Relaxed structures from a DFT study of an adlayer of CH3 on Si-terminated IrSi(011) (axes b < a < c)

They can include metastable forms and reference structures, such as a clean host or a free molecule. Learned potentials proposed many of the starting structures, and made any amorphous part.

A slab (C18H54Ir48Si48), relaxed in rev-vdW-DF2 with the first 48 atoms held:
168
Lattice="13.176 0 0 -5.5698 11.9409 0 0 0 25" pbc="T T F"
Si 6.923 2.416 6
Si -0.296 2.818 6
Si 2.237 5.401 6
Si 8.194 5.803 6
Si -2.449 8.386 6
Si 3.507 8.788 6
Si 6.04 11.371 6
Si -1.179 11.774 6
Ir 0.398 0.6 6.788
Ir 4.62 2.107 6.788
Ir 8.888 3.585 6.788
Ir -0.066 5.092 6.788
Ir 4.201 6.571 6.788
Ir 8.423 8.078 6.788
Ir -0.485 9.556 6.788
Ir 3.737 11.063 6.788
Ir 6.696 0.194 7.05
Ir 10.963 1.672 7.05
Ir 2.009 3.179 7.05
Ir 6.277 4.657 7.05
Ir -2.677 6.164 7.05
Ir 1.59 7.643 7.05
Ir 5.812 9.15 7.05
Ir -3.096 10.628 7.05
Si 2.703 0.961 7.837
Si 8.66 1.364 7.837
Si 11.193 3.947 7.837
Si 3.973 4.349 7.837
Si 6.506 6.932 7.837
Si -0.713 7.334 7.837
Si 1.82 9.917 7.837
Si 7.777 10.319 7.837
Si 12.434 0.724 8.916
Si 5.215 1.126 8.916
Si 7.747 3.709 8.916
Si 0.528 4.111 8.916
Si 3.061 6.694 8.916
Si 9.018 7.096 8.916
Si -1.625 9.68 8.916
Si 4.331 10.082 8.916
Ir 10.131 0.415 9.704
Ir 1.222 1.894 9.704
Ir 5.444 3.401 9.704
Ir 9.712 4.879 9.704
Ir 0.758 6.386 9.704
Ir 5.025 7.864 9.704
Ir -3.929 9.371 9.704
Ir 0.339 10.849 9.704
Ir 11.78 2.936 9.907
Ir 2.809 4.456 9.903
Ir 7.112 5.924 9.889
Ir 2.403 8.907 9.91
Ir 6.619 10.435 9.918
Ir 7.519 1.511 9.996
Ir -1.848 7.493 10.034
Ir -2.264 11.898 9.959
Si -1.229 5.26 10.648
Si 4.831 5.61 10.628
Si 7.314 8.234 10.639
Si 2.583 11.234 10.625
Si 3.508 2.257 10.675
Si 9.518 2.653 10.709
Si 0.143 8.626 10.729
Si -4.54 11.565 10.689
Si 0.06 1.962 11.809
Si 8.561 4.889 11.85
Si 1.272 5.351 11.806
Si 3.829 7.948 11.787
Si 5.128 11.351 11.818
Si 6.003 2.397 11.864
Si -3.366 8.351 11.915
Si -0.875 10.844 11.87
Ir 1.981 3.176 12.515
Ir 6.263 4.705 12.524
Ir 5.749 9.136 12.533
Ir 6.567 0.103 12.636
Ir 10.973 1.638 12.563
Ir -0.686 4.169 12.576
Ir 3.599 5.663 12.565
Ir 7.789 7.189 12.608
Ir 1.586 7.587 12.551
Ir 3.156 10.196 12.56
Ir 7.434 11.646 12.65
Ir 4.038 1.247 12.729
Ir -2.772 6.104 12.707
Ir -3.148 10.618 12.67
Ir 8.229 2.542 12.761
Ir -1.073 8.559 12.818
Si 5.431 6.907 13.544
Si 8.984 0.434 13.636
Si 1.722 0.974 13.619
Si 4.323 3.548 13.568
Si 10.251 3.796 13.623
Si -0.406 6.325 13.638
Si 8.017 9.391 13.593
Si 1.009 9.788 13.609
C 5.435 0.319 14.431
C 7.124 5.192 14.437
H 4.452 0.957 14.506
C 11.787 1.305 14.513
C 1.532 3.813 14.487
H 8.084 4.693 14.452
C 2.32 7.334 14.535
C 5.214 9.714 14.509
H 1.687 4.884 14.556
H 7.364 6.259 14.624
H 12.227 0.288 14.653
H -0.585 2.017 14.693
H 6.487 2.816 14.727
H 0.482 3.61 14.738
H 2.757 6.335 14.708
C 9.935 6.622 14.72
H -3.452 7.688 14.747
H 3.112 8.059 14.693
H 4.123 9.685 14.658
H 5.536 10.739 14.674
C 7.523 2.517 14.824
C -2.976 10.586 14.78
H -0.49 11.312 14.823
C -0.951 8.684 14.976
H 9.07 6.106 15.123
H -2.81 9.575 15.1
H -2.156 11.21 15.131
H 6.016 0.84 15.195
H 2.143 3.331 15.24
H 11.058 1.403 15.31
H 7.537 1.557 15.32
H 6.518 4.861 15.278
H 1.569 7.48 15.306
H 5.644 9.09 15.283
H -3.876 10.916 15.27
H -2.409 6.404 15.384
H -1.844 8.188 15.352
H -0.095 8.152 15.364
H -0.921 9.687 15.393
C 1.478 1.101 15.549
H 8.039 3.215 15.48
C 4.341 3.496 15.499
C 10.371 3.726 15.535
C -0.244 5.915 15.539
C 5.169 6.866 15.465
C 7.907 9.172 15.512
C 1.474 9.926 15.492
C 9.175 0.257 15.552
H 2.565 9.964 15.553
H -0.643 4.911 15.682
H 4.753 5.887 15.717
H 7.256 8.318 15.711
H 11.414 3.563 15.827
H 4.46 7.615 15.821
H 0.81 0.312 15.914
H 1.034 2.039 15.878
H 3.953 2.534 15.862
H 9.803 2.888 15.942
H 5.344 3.612 15.926
H 3.71 4.286 15.928
H 0.786 5.897 15.902
H 1.088 10.857 15.919
H 4.341 11.451 15.861
H 9.444 1.206 16.022
H 10.02 4.63 16.042
H 6.09 6.98 16.049
H 8.861 8.952 15.995
H 7.476 10.054 16.012
H 2.652 11.909 15.996
H 2.44 0.985 16.07
H -0.798 6.581 16.206
H 1.155 9.125 16.16

A slab (C18H54Ir48Si48), relaxed in rev-vdW-DF2 with the first 48 atoms held:
168
Lattice="13.176 0 0 -5.5698 11.9409 0 0 0 25" pbc="T T F"
Si 6.923 2.416 6
Si -0.296 2.818 6
Si 2.237 5.401 6
Si 8.194 5.803 6
Si -2.449 8.386 6
Si 3.507 8.788 6
Si 6.04 11.371 6
Si -1.179 11.774 6
Ir 0.398 0.6 6.788
Ir 4.62 2.107 6.788
Ir 8.888 3.585 6.788
Ir -0.066 5.092 6.788
Ir 4.201 6.571 6.788
Ir 8.423 8.078 6.788
Ir -0.485 9.556 6.788
Ir 3.737 11.063 6.788
Ir 6.696 0.194 7.05
Ir 10.963 1.672 7.05
Ir 2.009 3.179 7.05
Ir 6.277 4.657 7.05
Ir -2.677 6.164 7.05
Ir 1.59 7.643 7.05
Ir 5.812 9.15 7.05
Ir -3.096 10.628 7.05
Si 2.703 0.961 7.837
Si 8.66 1.364 7.837
Si 11.193 3.947 7.837
Si 3.973 4.349 7.837
Si 6.506 6.932 7.837
Si -0.713 7.334 7.837
Si 1.82 9.917 7.837
Si 7.777 10.319 7.837
Si 12.434 0.724 8.916
Si 5.215 1.126 8.916
Si 7.747 3.709 8.916
Si 0.528 4.111 8.916
Si 3.061 6.694 8.916
Si 9.018 7.096 8.916
Si -1.625 9.68 8.916
Si 4.331 10.082 8.916
Ir 10.131 0.415 9.704
Ir 1.222 1.894 9.704
Ir 5.444 3.401 9.704
Ir 9.712 4.879 9.704
Ir 0.758 6.386 9.704
Ir 5.025 7.864 9.704
Ir -3.929 9.371 9.704
Ir 0.339 10.849 9.704
Ir 11.775 2.939 9.906
Ir 2.806 4.453 9.916
Ir 7.112 5.925 9.882
Ir 2.402 8.909 9.906
Ir 6.609 10.423 9.916
Ir -2.261 11.896 9.881
Ir 7.516 1.502 10.025
Ir -1.856 7.473 10.025
Si 4.829 5.609 10.628
Si -4.544 11.579 10.628
Si 3.515 2.251 10.661
Si 9.507 2.659 10.716
Si -1.233 5.254 10.666
Si 7.318 8.221 10.661
Si 0.134 8.63 10.716
Si 2.57 11.224 10.666
Si 0.032 1.982 11.781
Si 1.278 5.336 11.813
Si 3.835 7.952 11.781
Si 5.082 11.306 11.813
Si 6.006 2.343 11.906
Si 8.575 4.898 11.853
Si -3.366 8.314 11.906
Si -0.797 10.868 11.853
Ir 10.958 1.607 12.52
Ir 6.249 4.68 12.476
Ir 1.585 7.577 12.519
Ir -3.124 10.651 12.476
Ir 1.955 3.149 12.551
Ir -0.678 4.192 12.608
Ir 3.601 5.652 12.58
Ir 5.758 9.12 12.551
Ir 3.125 10.163 12.608
Ir 7.404 11.622 12.579
Ir 4.006 1.245 12.664
Ir 7.809 7.216 12.664
Ir 6.587 0.113 12.8
Ir 8.256 2.546 12.797
Ir -2.786 6.083 12.799
Ir -1.116 8.517 12.797
Si 1.625 0.936 13.554
Si 4.321 3.498 13.563
Si 10.294 3.761 13.645
Si 5.429 6.907 13.554
Si 8.124 9.468 13.563
Si 0.922 9.731 13.645
Si 8.994 0.393 13.665
Si -0.379 6.363 13.665
H 8.057 4.773 14.328
C 7.113 5.286 14.344
H -1.317 10.744 14.328
C -2.26 11.257 14.344
H 3.6 0.384 14.543
C 11.767 1.243 14.457
H 7.402 6.354 14.544
C 2.395 7.212 14.456
H 12.258 0.247 14.578
H -0.646 1.992 14.643
C 1.534 3.672 14.562
H 2.887 6.216 14.576
H 3.157 7.961 14.642
C 5.337 9.643 14.562
H 1.836 4.706 14.695
H 5.639 10.676 14.694
C 6.06 0.487 14.836
H 0.459 3.605 14.79
C 9.863 6.46 14.835
H 4.262 9.575 14.79
H 5.674 1.501 14.914
C 7.8 2.738 14.919
H 6.751 3.004 14.907
H 9.478 7.473 14.912
C -1.572 8.709 14.919
H -2.621 8.976 14.908
H 6.537 4.985 15.219
H 9.107 5.795 15.241
H -2.836 10.957 15.219
H -0.266 11.763 15.241
H 11.038 1.285 15.256
H 2.063 3.066 15.289
H 1.666 7.252 15.255
H 5.867 9.037 15.289
H 6.928 0.399 15.482
C 1.41 0.923 15.485
H 7.908 1.825 15.481
C 4.359 3.491 15.489
H 8.347 3.502 15.463
C 10.59 3.642 15.547
H -2.445 6.372 15.482
C 5.214 6.894 15.485
H -1.464 7.797 15.481
H -1.024 9.473 15.463
C 8.162 9.461 15.489
C 1.219 9.611 15.546
C 9.244 0.096 15.566
C -0.13 6.066 15.565
H -1.502 3.62 15.718
H 2.303 9.589 15.717
H 0.679 1.648 15.846
H 0.757 5.474 15.785
H 4.865 5.905 15.794
H 4.482 7.619 15.846
H 4.562 11.446 15.785
H -4.509 11.875 15.794
H 4.003 2.525 15.876
H 5.365 3.642 15.899
H 3.71 4.275 15.902
H 7.806 8.496 15.876
H -4.008 9.613 15.899
H 7.513 10.246 15.901
H 2.355 1.124 16.01
H 10.174 2.73 15.979
H -0.976 5.494 15.955
H 6.158 7.095 16.01
H 0.803 8.699 15.978
H 2.828 11.463 15.955
H 10.181 4.479 16.12
H 0.81 10.447 16.12
H 9.319 1.008 16.168
H -0.053 6.978 16.168

A slab (C18H54Ir48Si48), relaxed in rev-vdW-DF2 with the first 48 atoms held:
168
Lattice="13.176 0 0 -5.5698 11.9409 0 0 0 25" pbc="T T F"
Si 6.923 2.416 6
Si -0.296 2.818 6
Si 2.237 5.401 6
Si 8.194 5.803 6
Si -2.449 8.386 6
Si 3.507 8.788 6
Si 6.04 11.371 6
Si -1.179 11.774 6
Ir 0.398 0.6 6.788
Ir 4.62 2.107 6.788
Ir 8.888 3.585 6.788
Ir -0.066 5.092 6.788
Ir 4.201 6.571 6.788
Ir 8.423 8.078 6.788
Ir -0.485 9.556 6.788
Ir 3.737 11.063 6.788
Ir 6.696 0.194 7.05
Ir 10.963 1.672 7.05
Ir 2.009 3.179 7.05
Ir 6.277 4.657 7.05
Ir -2.677 6.164 7.05
Ir 1.59 7.643 7.05
Ir 5.812 9.15 7.05
Ir -3.096 10.628 7.05
Si 2.703 0.961 7.837
Si 8.66 1.364 7.837
Si 11.193 3.947 7.837
Si 3.973 4.349 7.837
Si 6.506 6.932 7.837
Si -0.713 7.334 7.837
Si 1.82 9.917 7.837
Si 7.777 10.319 7.837
Si 12.434 0.724 8.916
Si 5.215 1.126 8.916
Si 7.747 3.709 8.916
Si 0.528 4.111 8.916
Si 3.061 6.694 8.916
Si 9.018 7.096 8.916
Si -1.625 9.68 8.916
Si 4.331 10.082 8.916
Ir 10.131 0.415 9.704
Ir 1.222 1.894 9.704
Ir 5.444 3.401 9.704
Ir 9.712 4.879 9.704
Ir 0.758 6.386 9.704
Ir 5.025 7.864 9.704
Ir -3.929 9.371 9.704
Ir 0.339 10.849 9.704
Ir 7.103 5.919 9.843
Ir 11.794 2.931 9.883
Ir 2.809 4.462 9.915
Ir 2.413 8.91 9.924
Ir 7.518 1.501 9.996
Ir -1.842 7.502 10.024
Ir 6.649 10.479 10.022
Ir -2.266 11.892 9.956
Si -1.21 5.262 10.616
Si 4.806 5.629 10.611
Si 7.286 8.239 10.631
Si 3.478 2.259 10.67
Si 9.536 2.644 10.675
Si 0.154 8.621 10.733
Si 2.605 11.219 10.662
Si -4.516 11.584 10.765
Si 0.042 1.889 11.829
Si 5.949 2.333 11.832
Si 8.477 4.901 11.799
Si 1.239 5.33 11.812
Si 3.85 7.918 11.81
Si -3.382 8.364 11.889
Si -0.887 10.843 11.892
Si 5.142 11.365 11.886
Ir 6.163 4.672 12.302
Ir 6.588 0.086 12.632
Ir 10.919 1.738 12.555
Ir 1.944 3.153 12.558
Ir -0.721 4.174 12.551
Ir 3.565 5.644 12.587
Ir -2.791 6.092 12.58
Ir 7.792 7.143 12.554
Ir 1.593 7.564 12.571
Ir 5.702 9.066 12.642
Ir 3.183 10.199 12.63
Ir 4.022 1.219 12.668
Ir 8.147 2.595 12.672
Ir -3.152 10.601 12.693
Ir -1.078 8.54 12.815
Ir 7.35 11.549 12.817
Si 4.327 3.531 13.533
Si 5.607 6.707 13.537
Si 8.972 0.514 13.609
Si 10.054 3.887 13.577
Si -0.46 6.304 13.622
Si 1.006 9.759 13.623
Si 1.765 0.944 13.655
Si 7.946 9.306 13.661
H -0.336 1.884 14.394
C 11.85 2.314 14.424
C 5.646 0.296 14.546
C 1.581 3.837 14.543
C 9.712 6.642 14.509
C 2.46 7.082 14.478
C 4.804 9.409 14.537
H 3.703 9.644 14.523
H 4.84 1.088 14.559
H -1.159 3.392 14.616
H 1.529 4.919 14.556
H 2.939 6.072 14.571
H -3.445 7.724 14.589
H 6.469 2.494 14.692
C 7.439 2.975 14.653
H 8.681 6.299 14.705
H 3.228 7.798 14.745
H 7.305 4.046 14.834
C -3.047 10.501 14.804
H 0.639 3.456 14.919
H -0.431 11.343 14.906
C 6.899 11.662 14.944
C -0.981 8.619 14.98
H 5.27 10.267 15.006
H 5.846 11.933 14.958
H -2.932 9.48 15.139
H 2.347 3.525 15.24
H 4.851 8.561 15.221
H -3.96 10.871 15.246
H -2.212 11.103 15.172
H 6.359 0.631 15.309
H 11.319 1.938 15.297
H -2.844 6.232 15.303
H 1.701 7.073 15.26
H -1.855 8.072 15.334
H 8.062 2.553 15.438
C 5.658 6.483 15.436
H -0.096 8.154 15.404
H -1.036 9.629 15.37
C 9.127 0.435 15.521
H -0.164 0.482 15.491
C 4.519 3.577 15.453
C 9.923 4.002 15.495
C -0.399 5.898 15.526
C 1.438 9.862 15.507
H 7.032 10.743 15.5
C 1.877 1.205 15.582
H 6.378 5.676 15.634
C 7.85 8.853 15.553
H 2.234 10.597 15.599
H 5.529 3.881 15.723
H -0.469 4.817 15.667
H 8.061 7.793 15.702
H 2.905 1.532 15.778
H 9.052 4.585 15.806
H 4.689 6.177 15.845
H 9.793 1.217 15.9
H 4.344 2.603 15.925
H 9.822 3.015 15.948
H 3.834 4.302 15.909
H 10.81 4.465 15.932
H 1.824 8.91 15.884
H 6.815 9.016 15.871
H 3.959 11.422 15.879
H 8.154 0.589 16.006
H 1.212 1.99 15.951
H 6 7.352 15.999
H 0.512 6.207 16.051
H -1.227 6.366 16.069
H 1.704 0.331 16.208
H 8.489 9.417 16.239
H 0.634 10.175 16.18

A slab (C19H57Ir48Si48), relaxed in rev-vdW-DF2 with the first 48 atoms held:
172
Lattice="13.176 0 0 -5.5698 11.9409 0 0 0 25" pbc="T T F"
Si 6.923 2.416 6
Si -0.296 2.818 6
Si 2.237 5.401 6
Si 8.194 5.803 6
Si -2.449 8.386 6
Si 3.507 8.788 6
Si 6.04 11.371 6
Si -1.179 11.774 6
Ir 0.398 0.6 6.788
Ir 4.62 2.107 6.788
Ir 8.888 3.585 6.788
Ir -0.066 5.092 6.788
Ir 4.201 6.571 6.788
Ir 8.423 8.078 6.788
Ir -0.485 9.556 6.788
Ir 3.737 11.063 6.788
Ir 6.696 0.194 7.05
Ir 10.963 1.672 7.05
Ir 2.009 3.179 7.05
Ir 6.277 4.657 7.05
Ir -2.677 6.164 7.05
Ir 1.59 7.643 7.05
Ir 5.812 9.15 7.05
Ir -3.096 10.628 7.05
Si 2.703 0.961 7.837
Si 8.66 1.364 7.837
Si 11.193 3.947 7.837
Si 3.973 4.349 7.837
Si 6.506 6.932 7.837
Si -0.713 7.334 7.837
Si 1.82 9.917 7.837
Si 7.777 10.319 7.837
Si 12.434 0.724 8.916
Si 5.215 1.126 8.916
Si 7.747 3.709 8.916
Si 0.528 4.111 8.916
Si 3.061 6.694 8.916
Si 9.018 7.096 8.916
Si -1.625 9.68 8.916
Si 4.331 10.082 8.916
Ir 10.131 0.415 9.704
Ir 1.222 1.894 9.704
Ir 5.444 3.401 9.704
Ir 9.712 4.879 9.704
Ir 0.758 6.386 9.704
Ir 5.025 7.864 9.704
Ir -3.929 9.371 9.704
Ir 0.339 10.849 9.704
Ir 7.487 1.465 9.892
Ir 11.788 2.933 9.877
Ir 7.087 5.915 9.905
Ir -2.273 11.882 9.886
Ir 2.836 4.508 10.019
Ir -1.842 7.492 10.01
Ir 2.422 8.907 9.968
Ir 6.632 10.46 9.984
Si 3.467 2.273 10.622
Si 9.499 2.63 10.614
Si -1.193 5.258 10.627
Si 7.278 8.243 10.618
Si 4.826 5.634 10.724
Si 2.608 11.215 10.662
Si -4.531 11.592 10.704
Si 0.174 8.589 10.758
Si 0.006 1.88 11.787
Si 5.921 2.324 11.795
Si 8.498 4.946 11.785
Si -0.855 10.828 11.825
Si 5.086 11.319 11.833
Si 1.287 5.349 11.896
Si 3.788 7.835 11.864
Si -3.357 8.377 11.877
Ir 6.634 0.141 12.511
Ir 3.97 1.177 12.549
Ir 10.896 1.696 12.472
Ir 8.237 2.637 12.54
Ir 6.249 4.576 12.532
Ir 1.884 3.079 12.603
Ir -0.735 4.164 12.56
Ir -2.792 6.089 12.595
Ir 7.835 7.211 12.552
Ir 5.673 9.026 12.612
Ir -3.129 10.673 12.584
Ir 1.525 7.592 12.71
Ir 3.147 10.168 12.693
Ir 7.287 11.486 12.725
Ir 3.602 5.559 12.815
Ir -1.136 8.547 12.8
Si 10.052 3.867 13.545
Si 8.999 0.537 13.556
Si 1.578 0.87 13.61
Si 4.255 3.313 13.607
Si 5.693 6.785 13.597
Si 8.108 9.4 13.641
Si 0.876 9.89 13.645
Si -0.511 6.301 13.655
H -0.447 1.722 14.352
C 11.779 2.228 14.356
C 4.514 9.203 14.393
H -1.22 10.784 14.441
C 6.296 0.843 14.491
H 6.375 1.923 14.497
C 6.928 4.301 14.533
C 9.715 6.527 14.546
H 3.573 9.9 14.466
C -2.2 11.239 14.464
H 3.561 0.371 14.64
H -1.148 3.294 14.55
C 1.488 3.652 14.592
H 1.469 4.731 14.566
H -3.438 7.596 14.626
H 5.48 11.624 14.629
H 7.362 3.307 14.715
H 7.712 5.017 14.726
H 8.689 6.205 14.736
H 4.095 8.261 14.739
H 5.309 0.574 14.845
C 1.607 7.51 14.833
C 6.535 11.434 14.762
C -1.572 8.641 14.927
H 0.533 3.309 14.967
C 3.753 5.699 14.98
H -2.558 9.082 14.956
H 6.999 0.451 15.207
H 11.203 1.905 15.219
H 1.793 6.505 15.169
H 2.4 8.156 15.215
H 5.103 9.668 15.189
H 2.245 3.32 15.295
H 6.158 4.449 15.283
H -2.84 6.108 15.338
H 0.67 7.822 15.28
H 6.623 10.494 15.287
H -2.746 10.884 15.337
H 12.525 0.248 15.417
H 2.881 5.181 15.376
H 4.622 5.188 15.369
H 3.756 6.703 15.397
H -1.63 7.679 15.41
C 9.161 0.491 15.495
C 1.463 0.974 15.545
C 4.407 2.89 15.512
C 9.767 3.766 15.463
C -0.511 5.792 15.542
C 6.188 6.969 15.466
H 7.269 7.122 15.485
H -0.912 9.263 15.519
C 8.335 9.272 15.565
C 0.96 10.177 15.574
H 4.028 1.876 15.657
H 9.3 2.801 15.665
H -1.302 5.05 15.662
H 10.138 0.842 15.836
H 9.088 4.53 15.84
H 0.414 5.303 15.845
H 1.953 10.582 15.787
H 0.655 1.622 15.896
H 5.436 2.871 15.878
H 5.729 7.86 15.906
H 8.98 8.456 15.899
H -4.416 10.206 15.949
H 0.231 10.912 15.931
H 3.505 11.409 15.881
H 8.412 1.104 16.011
H 2.379 1.364 15.996
H -4.283 11.927 15.974
H 10.678 3.816 16.07
H 5.97 6.137 16.138
H 7.381 9.13 16.08
H 3.847 3.552 16.18
H 0.854 9.293 16.2
H -0.684 6.585 16.279

A slab (C19H57Ir48Si48), relaxed in rev-vdW-DF2 with the first 48 atoms held:
172
Lattice="13.176 0 0 -5.5698 11.9409 0 0 0 25" pbc="T T F"
Si 6.923 2.416 6
Si -0.296 2.818 6
Si 2.237 5.401 6
Si 8.194 5.803 6
Si -2.449 8.386 6
Si 3.507 8.788 6
Si 6.04 11.371 6
Si -1.179 11.774 6
Ir 0.398 0.6 6.788
Ir 4.62 2.107 6.788
Ir 8.888 3.585 6.788
Ir -0.066 5.092 6.788
Ir 4.201 6.571 6.788
Ir 8.423 8.078 6.788
Ir -0.485 9.556 6.788
Ir 3.737 11.063 6.788
Ir 6.696 0.194 7.05
Ir 10.963 1.672 7.05
Ir 2.009 3.179 7.05
Ir 6.277 4.657 7.05
Ir -2.677 6.164 7.05
Ir 1.59 7.643 7.05
Ir 5.812 9.15 7.05
Ir -3.096 10.628 7.05
Si 2.703 0.961 7.837
Si 8.66 1.364 7.837
Si 11.193 3.947 7.837
Si 3.973 4.349 7.837
Si 6.506 6.932 7.837
Si -0.713 7.334 7.837
Si 1.82 9.917 7.837
Si 7.777 10.319 7.837
Si 12.434 0.724 8.916
Si 5.215 1.126 8.916
Si 7.747 3.709 8.916
Si 0.528 4.111 8.916
Si 3.061 6.694 8.916
Si 9.018 7.096 8.916
Si -1.625 9.68 8.916
Si 4.331 10.082 8.916
Ir 10.131 0.415 9.704
Ir 1.222 1.894 9.704
Ir 5.444 3.401 9.704
Ir 9.712 4.879 9.704
Ir 0.758 6.386 9.704
Ir 5.025 7.864 9.704
Ir -3.929 9.371 9.704
Ir 0.339 10.849 9.704
Ir 11.792 2.925 9.885
Ir 2.812 4.461 9.909
Ir 7.094 5.911 9.856
Ir 2.41 8.898 9.903
Ir 7.52 1.505 9.989
Ir -1.848 7.497 10.019
Ir 6.644 10.472 10.022
Ir -2.272 11.886 9.965
Si -1.211 5.259 10.618
Si 7.29 8.234 10.624
Si 2.604 11.222 10.616
Si 3.486 2.258 10.656
Si 9.541 2.642 10.69
Si 4.807 5.631 10.654
Si 0.146 8.617 10.714
Si -4.525 11.573 10.773
Si 0.026 1.865 11.834
Si 5.953 2.334 11.816
Si 8.449 4.916 11.784
Si 1.27 5.305 11.795
Si 3.864 7.922 11.819
Si -3.422 8.321 11.88
Si -0.917 10.817 11.858
Si 5.144 11.341 11.895
Ir 6.138 4.612 12.354
Ir 1.96 3.124 12.517
Ir -0.7 4.153 12.538
Ir 1.564 7.56 12.498
Ir 6.571 0.066 12.567
Ir 10.914 1.718 12.585
Ir 3.609 5.664 12.638
Ir -2.783 6.061 12.569
Ir 7.776 7.204 12.566
Ir 3.152 10.178 12.552
Ir 4.028 1.194 12.678
Ir 8.145 2.567 12.674
Ir 5.695 9.033 12.747
Ir -3.173 10.563 12.701
Ir -1.089 8.546 12.804
Ir 7.352 11.534 12.841
Si 4.319 3.509 13.55
Si 8.945 0.466 13.607
Si 10.03 3.873 13.576
Si -0.434 6.292 13.587
Si 1.001 9.767 13.588
Si 1.762 0.937 13.655
Si 7.968 9.298 13.725
Si 5.325 6.867 13.941
H 7.648 5.355 14.221
C 5.485 0.252 14.401
H 4.591 0.992 14.47
H -0.382 1.833 14.48
C 11.815 2.292 14.479
C 1.614 3.825 14.498
H 1.674 4.905 14.492
C 2.189 7.272 14.498
H -3.246 7.738 14.54
C 9.989 6.658 14.551
C 4.914 9.598 14.605
H 4.971 10.67 14.64
H 6.414 2.349 14.654
C 7.415 2.76 14.676
H -1.176 3.367 14.654
C 6.866 5.922 14.73
H 2.644 6.289 14.696
H 2.952 8.005 14.699
H 3.869 9.304 14.744
H -0.539 11.269 14.745
C -3.051 10.51 14.816
H 0.629 3.544 14.853
H 9.049 6.273 14.915
H 11.481 0.131 15.019
H 7.353 3.786 14.999
C -0.94 8.693 14.963
C 6.895 11.618 14.979
H 6.129 0.661 15.187
H 2.328 3.456 15.219
H 1.404 7.392 15.236
H -2.924 9.504 15.188
H -2.225 11.128 15.175
H 11.251 1.942 15.344
H -2.426 6.346 15.259
H -1.818 8.176 15.344
H -3.964 10.887 15.252
H 7.989 2.229 15.425
H 6.354 5.229 15.4
H 7.332 6.679 15.363
H -0.075 8.185 15.366
H -0.946 9.696 15.379
C 9.068 0.379 15.535
C 4.521 3.492 15.472
C 9.844 3.998 15.489
C -0.307 5.864 15.495
H 5.455 9.208 15.469
C 1.47 9.937 15.469
H 2.511 10.252 15.497
H 6.825 10.659 15.473
H -0.035 0.293 15.561
C 1.861 1.231 15.582
H -0.75 4.874 15.635
C 7.989 8.876 15.631
H 2.855 1.642 15.779
H 5.52 3.82 15.763
H 8.967 4.588 15.769
C 4.748 6.988 15.831
H 9.641 1.228 15.925
H 1.131 1.964 15.94
H 4.406 2.492 15.909
H 9.713 3.013 15.938
H 0.717 5.782 15.863
H 8.696 8.076 15.867
H 6.991 8.513 15.9
H 3.986 11.419 15.917
H 8.072 0.42 15.991
H 3.803 4.158 15.965
H 10.707 4.463 15.97
H 0.889 10.71 15.982
H 4.377 5.99 16.097
H 3.991 7.711 16.135
H 1.395 9.036 16.079
H 1.765 0.352 16.219
H -0.827 6.557 16.165
H 8.216 9.702 16.311
H 5.637 7.165 16.455
